Relaxed point defects in Al5Te3Sb3 (I212121)

Each is one defect in a periodic cell, named by the atoms that it adds and removes. Nearby atoms may have rearranged, and its site needn't be the most stable one. Unless it was free, the lattice is the bulk crystal's, which may come from another functional.

Zr in place of one Al atom (Al29Sb18Te18Zr, charge +1), loosely relaxed in r2SCAN+rVV10:
66
Lattice="0 -12.234 0 9.062 -6.117 -9.0578 9.062 -6.117 9.0578" pbc="T T T"
Al 9.028 -15.3 -7.77
Al 9.081 -9.179 -7.378
Sb 7.595 -16.79 -6.083
Sb 10.465 -13.739 -6.135
Te 7.39 -10.789 -6.106
Te 10.742 -7.542 -6.092
Al 5.97 -15.22 -4.654
Al 9.048 -6.19 -4.568
Zr 12.112 -15.438 -4.549
Al 8.979 -12.204 -4.53
Al 5.95 -9.246 -4.429
Al 12.154 -9.107 -4.413
Te 13.603 -19.716 -3.041
Sb 13.711 -13.735 -2.962
Te 7.375 -13.642 -2.975
Te 4.513 -10.859 -3.035
Sb 10.536 -10.681 -3.002
Sb 7.565 -7.701 -2.98
Sb 4.535 -4.528 -3.03
Te 10.582 -17.059 -2.831
Al 15.044 -21.338 -1.645
Al 8.993 -15.25 -1.629
Al 3.089 -9.232 -1.648
Al 12.088 -12.207 -1.501
Al 6.037 -6.098 -1.529
Al 9.085 -9.174 -1.357
Al 3.097 -2.993 -1.393
Al 15.107 -15.36 -1.345
Te 7.42 -10.805 -0.08
Te 16.441 -19.765 0.035
Te 13.592 -16.956 -0.023
Sb 7.569 -16.8 -0.01
Sb 10.532 -13.772 -0.045
Te 4.533 -13.606 0.003
Te 1.667 -10.786 0.031
Sb 13.608 -10.642 -0.011
Sb 4.535 -7.681 -0.027
Te 10.743 -7.562 -0.047
Sb 1.467 -4.566 0.025
Sb 16.695 -13.762 0.053
Al 12.159 -15.339 1.382
Al 5.966 -15.217 1.409
Al 9.146 -18.332 1.493
Al 9.017 -12.225 1.508
Al 15.098 -12.224 1.5
Al 6.085 -9.154 1.54
Al 3.05 -6.1 1.487
Al 12.16 -9.117 1.627
Te 4.617 -10.83 2.926
Te 13.602 -19.723 3.002
Te 10.75 -16.906 3.05
Sb 13.597 -13.796 3.006
Sb 10.538 -10.683 3.048
Sb 4.528 -4.534 3.021
Te 7.408 -13.657 3.065
Sb 7.649 -7.646 3.06
Al 9.087 -15.279 4.341
Al 12.102 -12.224 4.52
Al 6.093 -6.066 4.498
Al 9.097 -9.174 4.703
Sb 7.635 -16.776 6.003
Sb 10.54 -13.773 5.988
Te 7.418 -10.787 5.994
Te 10.759 -7.544 5.98
Al 9.139 -18.357 7.53
Al 9.019 -12.243 7.541

Zr in place of one Al atom (Al29Sb18Te18Zr, charge -1, atomic moments summing to 1.1 μB), loosely relaxed in r2SCAN+rVV10:
66
Lattice="0 -12.234 0 9.062 -6.117 -9.0578 9.062 -6.117 9.0578" pbc="T T T"
Zr 9.058 -15.3 -8.001
Al 9.065 -9.17 -7.376
Te 7.427 -10.797 -6.067
Te 10.706 -7.543 -6.074
Sb 7.628 -16.8 -6.024
Sb 10.492 -13.794 -6.042
Al 5.992 -15.261 -4.62
Al 12.132 -15.316 -4.623
Al 9.102 -18.352 -4.481
Al 9.034 -12.237 -4.492
Al 6.008 -9.211 -4.44
Al 12.111 -9.137 -4.44
Te 13.543 -19.742 -3.081
Te 4.561 -10.839 -3.095
Sb 13.598 -13.802 -2.997
Sb 4.52 -4.555 -3.005
Te 10.739 -16.917 -2.946
Te 7.386 -13.658 -2.948
Sb 10.526 -10.68 -2.95
Sb 7.599 -7.675 -2.942
Al 14.991 -21.313 -1.658
Al 9.06 -15.288 -1.686
Al 3.129 -9.269 -1.65
Al 12.105 -12.222 -1.488
Al 6.018 -6.125 -1.491
Al 15.047 -15.33 -1.374
Al 3.079 -3.025 -1.379
Al 9.061 -9.181 -1.309
Te 16.249 -19.577 -0.083
Te 1.875 -11.016 -0.081
Te 13.58 -16.929 0.02
Sb 7.607 -16.81 -0.043
Sb 10.515 -13.772 -0.043
Te 4.564 -13.663 0.006
Te 7.383 -10.796 -0.021
Sb 13.621 -10.654 0.007
Sb 4.505 -7.691 0.008
Te 10.736 -7.56 -0.025
Sb 16.664 -13.769 0.056
Sb 1.462 -4.578 0.055
Al 5.993 -15.267 1.411
Al 12.132 -15.322 1.405
Al 9.117 -18.347 1.507
Al 9 -12.243 1.513
Al 15.123 -12.204 1.56
Al 5.957 -9.215 1.637
Al 12.166 -9.135 1.637
Al 2.996 -6.145 1.561
Te 13.603 -19.76 3.036
Sb 13.587 -13.794 3.021
Te 4.519 -10.822 3.037
Sb 10.53 -10.708 3.049
Sb 4.53 -4.557 3.023
Te 10.716 -16.907 3.064
Te 7.396 -13.673 3.077
Sb 7.592 -7.645 3.053
Al 9.059 -15.292 4.382
Al 12.08 -12.248 4.551
Al 6.035 -6.108 4.552
Al 9.06 -9.179 4.659
Sb 7.604 -16.8 6.031
Sb 10.515 -13.788 6.039
Te 7.385 -10.756 5.961
Te 10.736 -7.602 5.956
Al 9.15 -18.405 7.523
Al 8.971 -12.182 7.534

Zr in place of one Al atom (Al29Sb18Te18Zr, charge -3), loosely relaxed in r2SCAN+rVV10:
66
Lattice="0 -12.234 0 9.062 -6.117 -9.0578 9.062 -6.117 9.0578" pbc="T T T"
Al 8.98 -15.263 -7.7
Al 9.078 -9.074 -7.328
Sb 7.504 -16.812 -6.112
Te 7.38 -10.679 -6.07
Sb 10.469 -13.839 -6.042
Te 10.681 -7.457 -5.996
Al 5.96 -15.182 -4.682
Al 8.938 -12.229 -4.595
Al 12.107 -9.13 -4.479
Al 6.078 -9.036 -4.379
Al 9.378 -17.719 -4.333
Zr 11.643 -15.915 -4.304
Te 13.703 -19.898 -3.069
Sb 13.381 -13.866 -3.03
Te 7.304 -13.584 -3.028
Te 4.614 -10.693 -3.002
Sb 10.491 -10.704 -3.038
Sb 7.762 -7.419 -3.04
Sb 4.547 -4.535 -3.019
Al 9.579 -15.137 -2.529
Te 11.385 -17.511 -2.153
Al 15.06 -21.474 -1.608
Al 3.076 -9.182 -1.594
Al 12.031 -12.211 -1.486
Al 6.11 -6.053 -1.48
Al 14.967 -15.256 -1.385
Al 9.041 -9.142 -1.432
Al 3.079 -3.045 -1.383
Sb 7.803 -16.653 -0.275
Sb 10.444 -13.833 -0.141
Te 7.417 -10.793 -0.079
Te 16.392 -19.799 0.005
Te 4.508 -13.672 0.022
Te 1.64 -10.77 0.049
Sb 13.535 -10.668 0.024
Sb 4.532 -7.62 -0.009
Sb 16.635 -13.743 0.055
Te 10.651 -7.749 0.145
Sb 1.421 -4.554 0.076
Te 13.793 -16.867 0.276
Al 6.061 -15.342 1.274
Al 9.036 -18.283 1.432
Al 12.075 -15.276 1.388
Al 9.012 -12.29 1.465
Al 15.017 -12.22 1.511
Al 5.986 -9.211 1.557
Al 2.948 -6.163 1.551
Al 12.113 -9.228 1.75
Te 10.679 -16.897 3.047
Sb 13.535 -13.781 3.046
Te 7.357 -13.698 3.027
Te 4.586 -10.783 2.991
Sb 7.554 -7.623 3.037
Sb 4.524 -4.557 2.967
Te 13.465 -19.725 3.062
Sb 10.457 -10.773 3.13
Al 9 -15.305 4.36
Al 12.065 -12.248 4.608
Al 5.896 -6.198 4.552
Al 9.013 -9.154 4.679
Sb 7.574 -16.905 5.977
Sb 10.456 -13.791 6.04
Te 7.338 -10.752 6.014
Te 10.711 -7.576 6.015
Al 9.116 -18.356 7.567
Al 8.95 -12.196 7.57

Zr in place of one Al atom (Al29Sb18Te18Zr, charge -2, atomic moments summing to 0.5 μB), loosely relaxed in r2SCAN+rVV10:
66
Lattice="0 -12.234 0 9.062 -6.117 -9.0578 9.062 -6.117 9.0578" pbc="T T T"
Al 9.064 -15.201 -7.675
Al 9.034 -9.2 -7.409
Te 7.315 -10.757 -6.128
Te 10.708 -7.612 -6.133
Sb 7.638 -16.76 -6.013
Sb 10.511 -13.744 -6.01
Al 6.001 -15.173 -4.594
Al 8.93 -12.185 -4.578
Al 9.087 -6.236 -4.545
Al 5.889 -9.257 -4.407
Al 12.172 -9.14 -4.448
Zr 11.706 -15.716 -4.258
Te 13.653 -19.817 -3.007
Sb 13.493 -13.777 -3.026
Te 7.309 -13.525 -2.967
Te 4.446 -10.845 -2.984
Sb 10.535 -10.692 -3.01
Sb 7.517 -7.73 -2.994
Sb 4.551 -4.531 -3.004
Te 10.707 -17.747 -2.661
Al 9.566 -14.976 -2.302
Al 15.081 -21.406 -1.6
Al 3.075 -9.183 -1.582
Al 12.11 -12.18 -1.452
Al 6.12 -6.043 -1.482
Al 14.981 -15.238 -1.391
Al 9.075 -9.184 -1.375
Al 3.084 -3.014 -1.38
Sb 7.822 -16.626 -0.289
Te 16.425 -19.767 0.034
Te 13.576 -16.895 0.016
Sb 10.488 -13.712 -0.039
Te 4.51 -13.648 0.042
Te 7.409 -10.787 -0.039
Sb 4.556 -7.618 0.001
Sb 1.444 -4.592 0.023
Sb 16.656 -13.744 0.066
Te 1.655 -10.75 0.083
Sb 13.624 -10.641 0.069
Te 10.707 -7.678 0.105
Al 6.091 -15.301 1.276
Al 9.069 -18.253 1.423
Al 12.099 -15.268 1.369
Al 9.003 -12.223 1.539
Al 2.999 -6.118 1.548
Al 15.124 -12.197 1.584
Al 6.014 -9.171 1.597
Al 12.148 -9.187 1.739
Te 10.708 -16.879 3.033
Sb 13.562 -13.78 3.038
Te 4.552 -10.706 3.037
Sb 7.603 -7.588 3.042
Sb 4.583 -4.529 2.966
Te 13.562 -19.735 3.06
Te 7.364 -13.676 3.052
Sb 10.488 -10.711 3.144
Al 9.04 -15.286 4.352
Al 12.082 -12.234 4.589
Al 5.981 -6.128 4.552
Al 9.034 -9.124 4.706
Sb 7.616 -16.839 6.001
Sb 10.489 -13.785 6.021
Te 7.357 -10.733 6.011
Te 10.725 -7.544 6.022
Al 8.963 -12.213 7.534
Al 9.134 -18.331 7.585

Zr in place of one Al atom (Al29Sb18Te18Zr, atomic moments summing to 0.6 μB), loosely relaxed in r2SCAN+rVV10:
66
Lattice="0 -12.234 0 9.062 -6.117 -9.0578 9.062 -6.117 9.0578" pbc="T T T"
Al 9.024 -15.248 -7.758
Al 9.09 -9.164 -7.367
Sb 7.601 -16.782 -6.088
Sb 10.48 -13.748 -6.124
Te 7.39 -10.777 -6.103
Te 10.741 -7.523 -6.073
Al 5.98 -15.223 -4.655
Zr 12.112 -15.575 -4.634
Al 8.997 -12.207 -4.552
Al 9.05 -6.158 -4.54
Al 5.945 -9.24 -4.429
Al 12.15 -9.105 -4.417
Te 13.595 -19.719 -3.038
Sb 13.659 -13.799 -3.009
Te 7.381 -13.637 -2.988
Te 4.506 -10.848 -3.03
Sb 10.54 -10.683 -3.006
Sb 7.561 -7.696 -2.984
Sb 4.538 -4.527 -3.029
Te 10.559 -17.066 -2.788
Al 15.041 -21.341 -1.651
Al 8.989 -15.257 -1.627
Al 3.088 -9.218 -1.633
Al 12.11 -12.233 -1.538
Al 6.033 -6.102 -1.52
Al 15.087 -15.308 -1.36
Al 9.098 -9.165 -1.369
Al 3.088 -2.995 -1.399
Sb 10.531 -13.76 -0.053
Te 7.441 -10.789 -0.095
Te 16.419 -19.755 0.016
Te 13.611 -16.934 -0.01
Sb 7.557 -16.793 -0.003
Te 4.523 -13.612 0.001
Te 1.66 -10.762 0.045
Sb 13.601 -10.655 -0.024
Sb 4.531 -7.671 -0.01
Te 10.745 -7.554 -0.041
Sb 1.469 -4.562 0.032
Sb 16.705 -13.759 0.064
Al 12.155 -15.327 1.372
Al 5.955 -15.218 1.419
Al 9.137 -18.327 1.497
Al 9.018 -12.221 1.502
Al 15.106 -12.215 1.499
Al 6.079 -9.173 1.545
Al 3.033 -6.1 1.509
Al 12.158 -9.127 1.618
Te 4.774 -10.933 2.904
Te 13.602 -19.736 2.999
Te 10.758 -16.906 3.044
Sb 13.595 -13.786 3.003
Sb 4.531 -4.536 3.033
Te 7.427 -13.672 3.067
Sb 10.531 -10.679 3.052
Sb 7.635 -7.63 3.057
Al 9.096 -15.291 4.347
Al 12.098 -12.22 4.524
Al 6.06 -6.091 4.534
Al 9.08 -9.163 4.696
Sb 7.63 -16.784 6
Sb 10.536 -13.765 5.996
Te 7.419 -10.772 6.007
Te 10.745 -7.537 5.985
Al 9.139 -18.338 7.549
Al 9.013 -12.227 7.545

Zr in place of one Al atom (Al29Sb18Te18Zr, charge +1), loosely relaxed in HSE06:
66
Lattice="0 -12.234 0 9.062 -6.117 -9.0578 9.062 -6.117 9.0578" pbc="T T T"
Al 9.03 -15.303 -7.761
Al 9.082 -9.181 -7.381
Sb 7.596 -16.798 -6.087
Sb 10.476 -13.747 -6.135
Te 7.402 -10.778 -6.079
Te 10.736 -7.559 -6.075
Al 5.97 -15.244 -4.656
Zr 12.11 -15.43 -4.554
Al 9.046 -6.185 -4.569
Al 8.994 -12.214 -4.529
Al 5.951 -9.226 -4.421
Al 12.151 -9.128 -4.409
Te 13.601 -19.748 -3.037
Te 7.378 -13.655 -2.994
Sb 13.699 -13.743 -2.974
Te 4.512 -10.841 -3.038
Sb 10.53 -10.688 -2.996
Sb 7.572 -7.689 -2.978
Sb 4.536 -4.54 -3.026
Te 10.587 -17.025 -2.866
Al 3.088 -9.214 -1.657
Al 15.048 -21.36 -1.647
Al 8.994 -15.247 -1.628
Al 12.089 -12.21 -1.509
Al 6.037 -6.104 -1.524
Al 9.085 -9.17 -1.361
Al 3.091 -3.013 -1.394
Al 15.11 -15.334 -1.345
Sb 10.532 -13.766 -0.054
Te 7.429 -10.79 -0.061
Te 16.451 -19.782 0.022
Te 13.588 -16.924 -0.031
Sb 7.578 -16.809 -0.02
Te 4.531 -13.637 0.001
Te 1.665 -10.77 0.017
Sb 13.602 -10.65 -0.011
Sb 4.526 -7.674 -0.023
Te 10.738 -7.566 -0.041
Sb 1.466 -4.574 0.03
Sb 16.704 -13.756 0.059
Al 12.156 -15.318 1.38
Al 5.971 -15.238 1.404
Al 9.139 -18.337 1.495
Al 9.024 -12.231 1.508
Al 15.099 -12.224 1.497
Al 6.086 -9.131 1.543
Al 3.049 -6.098 1.492
Al 12.154 -9.132 1.628
Te 4.601 -10.776 2.943
Te 13.603 -19.751 3.004
Te 10.74 -16.894 3.036
Sb 13.599 -13.788 3.007
Sb 4.53 -4.538 3.022
Te 7.414 -13.673 3.055
Sb 10.532 -10.69 3.052
Sb 7.649 -7.639 3.073
Al 9.09 -15.277 4.349
Al 12.101 -12.222 4.519
Al 6.084 -6.069 4.501
Al 9.099 -9.174 4.701
Sb 7.634 -16.783 5.99
Sb 10.539 -13.761 5.984
Te 7.424 -10.771 6.009
Te 10.749 -7.55 5.998
Al 9.131 -18.347 7.531
Al 9.024 -12.241 7.541

Zr in place of one Al atom (Al29Sb18Te18Zr, atomic moments summing to 0.6 μB), loosely relaxed in HSE06:
66
Lattice="0 -12.234 0 9.062 -6.117 -9.0578 9.062 -6.117 9.0578" pbc="T T T"
Al 9.023 -15.247 -7.748
Al 9.089 -9.163 -7.37
Sb 7.6 -16.793 -6.094
Sb 10.484 -13.752 -6.126
Te 7.403 -10.764 -6.076
Te 10.731 -7.538 -6.05
Al 5.983 -15.244 -4.656
Zr 12.126 -15.552 -4.638
Al 9.008 -12.219 -4.552
Al 9.044 -6.154 -4.534
Al 5.945 -9.221 -4.42
Al 12.149 -9.128 -4.412
Te 13.592 -19.744 -3.038
Sb 13.66 -13.796 -3.011
Te 7.385 -13.65 -3
Te 4.496 -10.825 -3.033
Sb 10.541 -10.699 -3.004
Sb 7.561 -7.687 -2.978
Sb 4.538 -4.536 -3.03
Te 10.567 -17.034 -2.83
Al 15.041 -21.363 -1.66
Al 8.992 -15.262 -1.633
Al 3.087 -9.195 -1.635
Al 12.113 -12.239 -1.54
Al 6.033 -6.099 -1.516
Al 15.09 -15.283 -1.358
Al 9.102 -9.167 -1.381
Al 3.09 -3.016 -1.395
Sb 10.526 -13.758 -0.065
Te 7.454 -10.77 -0.078
Te 16.427 -19.773 -0.005
Te 13.611 -16.904 -0.015
Sb 7.565 -16.796 -0.009
Te 4.521 -13.64 0.007
Te 1.649 -10.745 0.028
Sb 13.598 -10.661 -0.025
Sb 4.534 -7.663 -0.008
Te 10.737 -7.565 -0.031
Sb 1.468 -4.566 0.038
Sb 16.71 -13.75 0.069
Al 12.154 -15.303 1.367
Al 5.954 -15.245 1.419
Al 9.133 -18.326 1.5
Al 9.027 -12.223 1.501
Al 15.101 -12.217 1.498
Al 3.03 -6.105 1.509
Al 6.075 -9.159 1.555
Al 12.153 -9.144 1.621
Te 4.759 -10.892 2.922
Te 13.601 -19.764 3.003
Te 10.752 -16.886 3.028
Sb 13.594 -13.781 3.008
Te 7.429 -13.683 3.05
Sb 4.526 -4.552 3.034
Sb 10.525 -10.684 3.059
Sb 7.636 -7.624 3.061
Al 9.095 -15.285 4.351
Al 12.097 -12.219 4.522
Al 6.058 -6.097 4.536
Al 9.079 -9.159 4.694
Sb 7.633 -16.792 5.987
Sb 10.535 -13.757 5.99
Te 7.425 -10.756 6.023
Te 10.742 -7.55 6.002
Al 9.132 -18.337 7.545
Al 9.02 -12.225 7.545

Zr in place of one Al atom (Al29Sb18Te18Zr, charge -1), relaxed in HSE06:
66
Lattice="0 -12.234 0 9.062 -6.117 -9.0578 9.062 -6.117 9.0578" pbc="T T T"
Al 9.017 -15.279 -7.761
Al 9.076 -9.154 -7.38
Sb 10.498 -13.746 -6.211
Sb 7.622 -16.823 -6.089
Te 7.429 -10.773 -6.065
Te 10.747 -7.572 -6.063
Zr 12.277 -15.506 -4.788
Al 6.013 -15.264 -4.653
Al 9.045 -12.256 -4.558
Al 9.099 -6.159 -4.518
Al 5.992 -9.203 -4.407
Al 12.181 -9.18 -4.437
Te 13.618 -19.774 -3.07
Te 4.499 -10.806 -3.062
Sb 13.742 -13.789 -3.007
Te 7.401 -13.654 -3.005
Sb 10.57 -10.722 -3.012
Sb 7.631 -7.706 -2.951
Sb 4.567 -4.561 -3.03
Te 10.607 -16.93 -2.886
Al 15.052 -21.353 -1.637
Al 9.007 -15.26 -1.628
Al 3.091 -9.195 -1.639
Al 12.135 -12.277 -1.548
Al 6.058 -6.135 -1.509
Al 3.095 -3.015 -1.436
Al 15.109 -15.308 -1.344
Al 9.082 -9.285 -1.322
Sb 10.554 -13.78 -0.06
Te 10.739 -7.587 -0.056
Te 16.443 -19.761 0.01
Te 13.635 -16.934 -0.013
Sb 7.575 -16.81 -0.019
Te 4.543 -13.667 -0.022
Te 1.658 -10.76 0.014
Te 7.429 -10.714 0.017
Sb 13.595 -10.665 -0.029
Sb 4.524 -7.67 -0.026
Sb 1.429 -4.514 -0.014
Sb 16.709 -13.737 0.061
Al 5.963 -15.268 1.421
Al 12.164 -15.336 1.364
Al 9.011 -12.181 1.404
Al 2.998 -6.079 1.408
Al 9.11 -18.377 1.477
Al 15.097 -12.217 1.494
Al 12.139 -9.149 1.615
Al 5.123 -8.44 2.464
Te 4.666 -11.086 2.848
Te 13.628 -19.794 2.993
Te 10.738 -16.921 3.007
Sb 13.61 -13.804 2.999
Te 7.467 -13.689 3.006
Sb 10.531 -10.715 3.042
Sb 4.547 -4.617 3.011
Sb 7.621 -7.656 3.056
Al 9.119 -15.273 4.327
Al 12.122 -12.22 4.506
Al 6.149 -6.076 4.568
Al 9.078 -9.174 4.662
Sb 7.673 -16.732 6.014
Sb 10.553 -13.754 5.972
Te 7.421 -10.763 6.004
Te 10.744 -7.551 5.967
Al 9.143 -18.339 7.523
Al 9.023 -12.227 7.519

Zr in place of one Al atom (Al29Sb18Te18Zr, charge -2, atomic moments summing to 0.5 μB), loosely relaxed in HSE06:
66
Lattice="0 -12.234 0 9.062 -6.117 -9.0578 9.062 -6.117 9.0578" pbc="T T T"
Al 9.061 -15.198 -7.657
Al 9.037 -9.205 -7.415
Te 7.335 -10.749 -6.092
Te 10.698 -7.633 -6.117
Sb 7.642 -16.781 -6.016
Sb 10.523 -13.758 -6.001
Al 6.006 -15.198 -4.598
Al 8.946 -12.213 -4.568
Al 9.086 -6.249 -4.536
Al 5.889 -9.24 -4.396
Al 12.162 -9.161 -4.436
Zr 11.718 -15.702 -4.244
Te 13.642 -19.825 -3.018
Sb 13.495 -13.781 -3.041
Te 7.304 -13.541 -2.978
Te 4.437 -10.834 -2.996
Sb 10.531 -10.712 -3.003
Sb 7.511 -7.717 -2.987
Sb 4.557 -4.542 -3.003
Te 10.716 -17.727 -2.689
Al 9.589 -14.954 -2.306
Al 15.066 -21.419 -1.614
Al 3.073 -9.172 -1.59
Al 12.112 -12.2 -1.465
Al 6.124 -6.037 -1.467
Al 14.985 -15.205 -1.393
Al 9.074 -9.182 -1.39
Al 3.084 -3.037 -1.383
Sb 7.831 -16.62 -0.289
Te 16.435 -19.789 0.007
Te 13.573 -16.851 0.004
Te 4.511 -13.687 0.04
Sb 10.49 -13.703 -0.037
Te 7.424 -10.761 -0.015
Sb 4.548 -7.614 -0.002
Sb 1.452 -4.6 0.03
Sb 16.665 -13.738 0.07
Te 1.635 -10.73 0.071
Sb 13.611 -10.65 0.06
Te 10.695 -7.661 0.082
Al 6.085 -15.334 1.278
Al 9.051 -18.258 1.42
Al 12.101 -15.24 1.371
Al 9.011 -12.224 1.543
Al 15.12 -12.198 1.575
Al 5.998 -9.153 1.614
Al 2.999 -6.129 1.554
Al 12.135 -9.183 1.719
Te 10.693 -16.866 3.003
Sb 13.569 -13.768 3.045
Te 7.381 -13.706 3.033
Sb 4.571 -4.542 2.976
Te 13.562 -19.764 3.064
Te 4.54 -10.659 3.068
Sb 10.487 -10.701 3.138
Sb 7.602 -7.589 3.051
Al 9.05 -15.285 4.362
Al 12.08 -12.223 4.582
Al 5.982 -6.131 4.554
Al 9.034 -9.123 4.706
Sb 7.614 -16.838 5.991
Sb 10.495 -13.77 6.018
Te 7.366 -10.715 6.037
Te 10.72 -7.554 6.037
Al 8.975 -12.21 7.536
Al 9.125 -18.326 7.578

Zr in place of one Al atom (Al29Sb18Te18Zr, charge -3), loosely relaxed in HSE06:
66
Lattice="0 -12.234 0 9.062 -6.117 -9.0578 9.062 -6.117 9.0578" pbc="T T T"
Al 8.979 -15.253 -7.672
Al 9.08 -9.081 -7.33
Sb 7.504 -16.822 -6.114
Te 7.383 -10.668 -6.054
Sb 10.483 -13.854 -6.013
Te 10.678 -7.475 -5.985
Al 5.965 -15.197 -4.685
Al 8.944 -12.238 -4.591
Al 12.101 -9.154 -4.476
Al 6.084 -9.018 -4.372
Al 9.384 -17.733 -4.349
Zr 11.653 -15.933 -4.274
Te 13.698 -19.904 -3.093
Sb 13.376 -13.867 -3.046
Te 7.301 -13.591 -3.034
Te 4.618 -10.669 -3.004
Sb 10.493 -10.72 -3.028
Sb 7.761 -7.405 -3.039
Sb 4.553 -4.541 -3.02
Al 9.591 -15.129 -2.512
Te 11.388 -17.515 -2.169
Al 15.047 -21.482 -1.623
Al 3.073 -9.166 -1.602
Al 12.034 -12.23 -1.493
Al 6.114 -6.049 -1.474
Al 14.962 -15.226 -1.387
Al 9.044 -9.135 -1.444
Al 3.076 -3.067 -1.384
Sb 7.806 -16.65 -0.282
Sb 10.444 -13.828 -0.137
Te 7.426 -10.763 -0.062
Te 16.408 -19.82 -0.023
Te 4.515 -13.71 0.019
Te 1.614 -10.743 0.034
Sb 13.533 -10.68 0.014
Sb 4.528 -7.615 -0.013
Sb 16.638 -13.743 0.06
Te 10.64 -7.734 0.141
Sb 1.423 -4.566 0.081
Te 13.813 -16.822 0.29
Al 6.059 -15.372 1.276
Al 9.017 -18.28 1.43
Al 12.083 -15.248 1.387
Al 9.017 -12.287 1.462
Al 15.019 -12.219 1.508
Al 5.97 -9.194 1.574
Al 2.945 -6.175 1.56
Al 12.107 -9.234 1.733
Te 10.666 -16.881 3.016
Te 7.369 -13.718 3.003
Te 4.563 -10.744 3.017
Sb 7.557 -7.622 3.042
Sb 4.521 -4.577 2.973
Te 13.454 -19.751 3.069
Sb 13.546 -13.77 3.053
Sb 10.457 -10.769 3.125
Al 9.004 -15.304 4.364
Al 12.064 -12.24 4.602
Al 5.9 -6.204 4.555
Al 9.009 -9.158 4.675
Sb 7.575 -16.905 5.972
Sb 10.457 -13.78 6.032
Te 7.342 -10.732 6.036
Te 10.7 -7.594 6.026
Al 9.107 -18.357 7.564
Al 8.959 -12.193 7.565
